Relaxed surfaces of Sc3P (Cmcm)

Miller indices refer to the conventional cell with roughly a = 3.6 Å, b = 10.8 Å, c = 8.1 Å. A slab's termination, or an adsorbate's site, needn't be the most stable one. Unless it was free, the lattice is the bulk crystal's, which may come from another functional.

A (010) slab (6 P and 18 Sc atoms), relaxed in PBEsol:
24
Lattice="3.635 0 0 0 8.1486 0 0 0 29.4619" pbc="T T F"
Sc 0 2.037 7.53
Sc 1.818 4.495 8.196
Sc 1.818 7.728 8.196
P 0 6.111 9.297
P 1.818 2.037 9.424
Sc 0 0.439 10.519
Sc 0 3.635 10.519
Sc 1.818 6.111 11.277
Sc 1.818 2.037 12.798
Sc 0 4.518 13.565
Sc 0 7.705 13.565
P 1.818 6.111 14.685
P 0 2.037 14.777
Sc 1.818 0.443 15.897
Sc 1.818 3.631 15.897
Sc 0 6.111 16.663
Sc 0 2.037 18.185
Sc 1.818 4.513 18.943
Sc 1.818 7.709 18.943
P 0 6.111 20.038
P 1.818 2.037 20.165
Sc 0 0.42 21.266
Sc 0 3.654 21.266
Sc 1.818 6.111 21.932

A (041) slab (10 P and 30 Sc atoms), relaxed in PBEsol:
40
Lattice="3.635 0 0 1.8175 17.1538 0 0 0 27.5531" pbc="T T F"
Sc 3.635 11.79 7.546
Sc 1.818 14.449 7.491
P 3.635 16.101 8.251
Sc 1.818 1.565 8.356
Sc 1.818 9.556 8.93
P 1.818 12.301 9.346
Sc 1.818 6.398 9.951
Sc 3.635 14.113 9.98
Sc 1.818 16.76 10.007
Sc 3.635 3.754 10.133
P 3.635 8.307 10.462
Sc 3.635 11.06 10.869
Sc 1.818 1.75 11.536
P 1.818 4.477 11.927
Sc 3.635 6.336 12.436
Sc 1.818 8.926 12.352
Sc 1.818 13.259 12.586
Sc 3.635 15.853 12.578
P 3.635 0.573 13.075
Sc 3.635 3.318 13.487
Sc 3.635 11.105 14.066
P 3.635 13.85 14.478
Sc 1.818 1.164 14.967
Sc 1.818 15.724 14.975
Sc 3.635 8.087 15.117
Sc 1.818 5.496 15.201
P 1.818 9.946 15.626
Sc 1.818 12.673 16.017
Sc 3.635 3.363 16.684
P 3.635 6.115 17.091
Sc 3.635 10.669 17.42
Sc 3.635 14.816 17.547
Sc 3.635 0.31 17.573
Sc 1.818 8.024 17.602
P 1.818 2.122 18.207
Sc 1.818 4.867 18.623
Sc 1.818 12.858 19.197
P 1.818 15.476 19.302
Sc 3.635 2.633 20.007
Sc 3.635 17.127 20.062

A (021) slab (6 P and 18 Sc atoms), relaxed in PBEsol:
24
Lattice="3.635 0 0 1.8175 9.7494 0 0 0 26.8644" pbc="T T F"
Sc 1.818 8.207 7.444
Sc 3.635 3.84 7.685
P 1.818 5.64 7.996
Sc 1.818 1.15 8.5
Sc 3.635 6.744 9.528
P 3.635 2.277 10.053
Sc 1.818 4.184 10.188
Sc 1.818 9.277 10.404
Sc 1.818 1.554 11.884
Sc 1.818 6.609 12.25
P 3.635 8.556 12.225
Sc 3.635 4.121 12.968
Sc 1.818 9.64 13.896
P 1.818 5.205 14.639
Sc 3.635 7.151 14.615
Sc 1.818 2.457 14.98
Sc 3.635 4.484 16.46
Sc 3.635 9.577 16.676
P 3.635 1.735 16.811
Sc 1.818 7.017 17.337
Sc 1.818 2.862 18.364
P 3.635 8.121 18.868
Sc 3.635 0.172 19.179
Sc 3.635 5.554 19.42

A (130) slab (10 P and 30 Sc atoms), relaxed in PBEsol:
40
Lattice="7.6408 0 0 0 8.1486 0 0 0 26.4384" pbc="T T F"
P 5.592 2.037 7.471
Sc 3.434 0.487 7.899
Sc 0.574 2.037 7.857
Sc 3.434 3.587 7.899
Sc 6.321 4.5 8.447
Sc 6.321 7.723 8.447
P 4.191 6.111 8.501
Sc 1.556 6.111 8.785
P 2.957 2.037 9.968
Sc 5.691 2.037 10.126
Sc 0.896 0.437 10.513
Sc 0.896 3.637 10.513
Sc 3.875 4.519 10.757
Sc 3.875 7.703 10.757
Sc 6.803 6.111 11.233
P 1.835 6.111 11.403
P 0.413 2.037 12.561
Sc 3.113 2.037 12.7
Sc 5.962 0.427 12.987
Sc 5.962 3.647 12.987
Sc 1.255 4.501 13.452
Sc 1.255 7.722 13.452
Sc 4.104 6.111 13.738
P 6.804 6.111 13.878
P 5.383 2.037 15.035
Sc 0.414 2.037 15.206
Sc 3.342 0.445 15.681
Sc 3.342 3.629 15.681
Sc 6.321 4.511 15.926
Sc 6.321 7.711 15.926
Sc 1.527 6.111 16.313
P 4.261 6.111 16.47
Sc 5.662 2.037 17.654
P 3.026 2.037 17.937
Sc 0.897 0.426 17.991
Sc 0.897 3.648 17.991
Sc 3.783 4.562 18.539
Sc 3.783 7.661 18.539
Sc 6.643 6.111 18.582
P 1.625 6.111 18.968
